Relaxed structures from a DFT study of a Si dangling bond (backed by two Si and one O) near the interface of HfO2/SiO2 on Si(001)

They can include metastable forms and reference structures, such as a clean host or a free molecule. Learned potentials proposed many of the starting structures, and made any amorphous part.

A reaction's end (FH5Hf33O130Si122), relaxed in HSE06:
291
Lattice="10.8885 0 0 0 10.8885 0 1.0762 -0.3654 37.9438" pbc="T T T"
O 2.866 2.713 0.162
O 8.33 8.103 0.216
Si 4.043 3.838 0.289
Si 9.473 9.256 0.262
Si 1.605 1.717 0.422
Si 2.015 7.045 0.37
Si 4.114 9.382 0.424
Si 7.21 6.965 0.497
Si 7.518 1.788 0.576
Si 9.185 3.563 0.619
Si 0.254 8.138 1.539
Si 2.838 0.043 1.619
Si 8.495 0.007 1.71
Si 5.683 2.771 1.657
Si 3.037 5.453 1.711
Si 5.643 8.186 1.743
Si 8.315 5.376 1.798
Si 0.112 2.751 1.853
Si 4.281 1.369 2.976
Si 9.795 6.785 2.99
Si 1.538 9.52 2.996
Si 7.045 9.563 3.042
Si 1.571 4.149 3.062
Si 4.351 6.791 3.122
Si 9.793 1.282 3.188
Si 6.934 4.095 3.157
Si 5.64 0.017 4.375
Si 2.937 2.731 4.368
Si 8.359 2.696 4.429
Si 0.224 5.48 4.428
Si 2.922 8.179 4.376
Si 8.415 8.156 4.359
Si 5.653 5.458 4.529
Si 0.266 10.825 4.487
Si 1.616 1.364 5.777
Si 6.991 1.354 5.77
Si 4.259 4.072 5.793
Si 9.744 4.082 5.761
Si 1.577 6.835 5.769
Si 7.068 6.828 5.793
Si 4.295 9.533 5.751
Si 9.743 9.487 5.786
Si 2.962 0.009 7.144
Si 8.37 -0.012 7.099
Si 0.224 2.72 7.117
Si 5.646 2.72 7.123
Si 8.404 5.44 7.147
Si 2.917 5.463 7.121
Si 0.215 8.148 7.148
Si 5.671 8.183 7.123
Si 4.325 1.37 8.509
Si 9.725 1.354 8.457
Si 1.571 4.106 8.476
Si 7.01 4.073 8.477
Si 4.302 6.802 8.474
Si 9.754 6.798 8.521
Si 1.581 9.518 8.479
Si 7.036 9.54 8.489
Si 11.066 -0.031 9.802
Si 8.355 2.698 9.832
Si 2.967 2.777 9.819
Si 5.658 5.437 9.835
Si 2.961 8.174 9.839
Si 5.702 0.016 9.854
Si 11.108 5.434 9.867
Si 8.377 8.17 9.859
Si 1.574 1.364 11.044
Si 4.333 4.099 11.249
Si 9.692 4.075 11.172
Si 1.595 6.813 11.197
Si 6.992 6.809 11.196
Si 4.363 9.527 11.184
Si 9.716 9.534 11.242
Si 7.036 1.352 11.27
Si 2.975 0.078 12.385
Si 11.067 2.635 12.396
Si 8.339 5.452 12.543
Si 11.117 8.172 12.549
Si 5.689 2.724 12.641
Si 2.985 5.511 12.576
Si 5.689 8.17 12.614
Si 8.34 -0.046 12.675
Si 1.557 4.013 13.654
Si 1.676 9.597 13.727
Si 4.288 1.306 13.912
Si 9.797 1.318 13.905
Si 9.717 6.827 13.889
Si 7.025 4.12 14.011
Si 4.262 6.912 14.034
Si 7.013 9.472 14.131
Si 2.63 2.509 15.049
Si 10.943 5.175 14.956
Si 0.567 0.175 15.141
Si 8.751 2.974 15.161
Si 3.286 8.768 15.202
Si 5.103 10.389 15.207
Si 5.862 5.763 15.299
Si 8.247 7.846 15.45
O 1.571 1.385 15.573
O 9.88 4.102 15.613
O 7.066 6.767 15.748
F 0.957 5.903 16.06
O 3.033 3.33 16.387
O 8.215 2.206 16.497
O 11.217 10.248 16.544
H 5.383 -0.073 16.608
O 5.13 5.407 16.709
O 2.523 8.682 16.681
O 8.925 8.098 16.93
Si 1.301 9.37 17.522
Si 2.582 3.386 17.939
O 6.484 3.541 17.854
Si 7.88 2.732 17.991
O 10.029 5.931 18
O 1.069 3.982 18.093
Si 5.321 4.63 18.103
Si 9.802 7.52 18.183
O 11.237 8.261 18.208
O 2.671 1.901 18.547
O 9.23 3.502 18.477
O 3.833 4.199 18.606
Si 10.508 4.518 18.648
O 1.971 10.27 18.688
O 7.481 1.528 18.96
H 5.089 8.492 19.084
O 5.946 5.541 19.287
H 5.007 7.776 19.318
Si 2.068 0.773 19.515
O 9.024 7.779 19.612
O 0.568 1.284 19.887
O 6.675 10.123 19.974
O 10.711 4.753 20.221
Si 7.542 0.584 20.256
O 9.132 0.284 20.453
Si 6.369 5.181 20.813
O 2.936 0.607 20.859
Si 10.399 1.051 21.059
O 7.81 4.535 21.098
Si 9.182 8.001 21.213
Hf 5.973 8.807 21.251
O 5.259 4.161 21.44
O 6.346 6.66 21.496
O 7.073 1.252 21.638
O 10.334 8.959 21.631
O 3.251 5.783 21.676
Hf 9.706 4.481 21.831
O 10.041 2.432 21.903
O 4.153 8.251 21.956
O 7.821 8.561 22.009
O 9.296 6.587 22.056
O 2.829 3.17 22.175
Si 3.872 4.383 22.202
O 1.552 7.724 22.154
O 11.052 0.295 22.335
Si 3.006 7.2 22.397
O 5.412 10.275 22.557
Hf 3.124 1.051 22.779
Hf 0.689 9.252 23.136
O 11.27 4.829 23.154
Hf 7.56 6.647 23.319
O 2.582 9.98 23.286
Hf 6.566 0.863 23.516
O 4.878 1.952 23.569
O 1.578 1.838 23.732
O 6.461 5.019 23.829
O 3.83 4.612 23.856
O 8.845 4.88 23.942
Hf 10.43 1.558 23.955
O 8.401 1.997 24.006
O 3.33 7.209 24.065
O 5.873 7.609 24.066
Hf 4.446 9.198 24.107
Hf 1.831 3.846 24.184
Hf 10.413 6.048 24.734
O 11.451 7.841 24.664
O 10.631 10.624 24.734
O 8.712 7.448 24.78
O 6.213 10.165 24.882
Hf 7.492 3.619 25.017
Hf 5.034 5.924 25.002
O 3.704 0.351 25.066
O 10.993 3.079 25.264
O 6.563 1.687 25.521
O 1.361 5.497 25.466
Hf 4.526 2.2 25.706
O 2.704 3.022 25.899
O 5.577 4.017 25.937
Hf 2.15 7.328 26.013
O 3.699 8.789 26.015
O 6.69 6.275 26.34
O 3.746 6.035 26.518
O 8.602 9.775 26.518
O 9.77 6.005 26.608
Hf 6.819 -0.235 26.744
Hf 8.291 7.588 26.782
Hf 10.521 10.436 26.79
O 1.45 0.782 26.858
O 7.976 3.76 26.914
O 1.274 9.13 26.874
Hf 3.015 10.48 26.904
O 9.924 1.464 27.045
Hf 0.931 2.72 27.164
O 4.685 0.908 27.347
O 6.496 8.836 27.561
Hf 6.504 4.924 27.905
O 9.968 7.94 28.02
O 1.937 6.911 28.073
O 7.252 1.145 28.177
O 10.377 3.921 28.205
O 2.232 3.795 28.326
Hf 8.865 2.503 28.38
O 4.901 3.688 28.477
Hf 3.372 5.478 28.499
O 8.018 6.18 28.554
Hf 9.949 5.866 28.747
O 5.211 6.407 28.852
O 2.77 9.724 28.87
O 10.616 10.335 28.87
Hf 0.827 8.517 28.974
Hf 5.588 1.883 29.203
O 0.917 1.875 29.363
O 7.292 3.469 29.414
Hf 5.764 8.346 29.392
O 5.396 10.496 29.654
O 3.723 1.514 29.902
O 11.058 6.944 30.112
Hf 2.352 2.978 30.207
O 9.261 1.872 30.268
O 2.89 5.112 30.383
O 7.373 8.229 30.379
Hf 3.598 10.373 30.524
Hf 10.888 0.49 30.582
O 9.54 4.645 30.768
O 4.411 8.492 30.9
O 0.906 9.363 30.882
O 5.853 2.49 31.249
Hf 7.925 3.242 31.401
O 1.939 0.851 31.609
O 1.065 3.689 31.672
Si 7.715 8.414 31.943
Si 10.585 4.496 31.98
O 3.513 3.392 32.065
O 7.073 4.921 32.097
Hf 11.163 7.866 32.138
O 9.174 7.852 32.195
O 9.881 0.098 32.279
O 2.402 7.216 32.261
O 7.468 9.956 32.332
Si 4.828 2.596 32.516
Hf 2.519 5.191 32.463
O 7.822 1.712 32.64
O 11.245 5.816 32.617
O 3.208 9.842 32.702
O 6.514 7.591 32.761
Si 8.416 0.251 32.932
O 4.244 1.12 32.885
Si 2.737 0.474 32.997
O 4.737 5.958 32.955
Hf 4.06 7.959 32.961
O 9.787 3.592 33.098
Si 6.385 5.944 33.103
O 5.429 3.299 33.857
O 11.187 8.707 33.935
O 1.92 0.78 34.319
O 2.444 5.214 34.424
O 7.193 5.843 34.516
O 8.273 0.069 34.555
Si 9.995 3.434 34.754
O 3.423 7.629 34.819
O 11.517 2.878 35.106
O 3.49 2.517 35.347
O 8.803 2.501 35.275
O 9.633 4.903 35.309
O 9.267 7.453 35.257
Si 5.114 2.779 35.383
Si 2.453 6.465 35.441
Si 10.759 8.132 35.368
O 6.209 1.563 35.525
Si 1.96 1.941 35.458
Si 8.487 6.055 35.486
Si 7.821 1.239 35.569
O 11.837 6.989 35.738
O 5.439 3.78 36.63
O 10.804 9.21 36.612
O 1.876 1.244 36.918
O 2.88 5.899 36.905
O 7.861 5.997 36.983
O 8.155 0.784 37.072
H 10.739 3.618 37.232
H 5.838 9.59 37.158
O 4.105 7.887 37.899
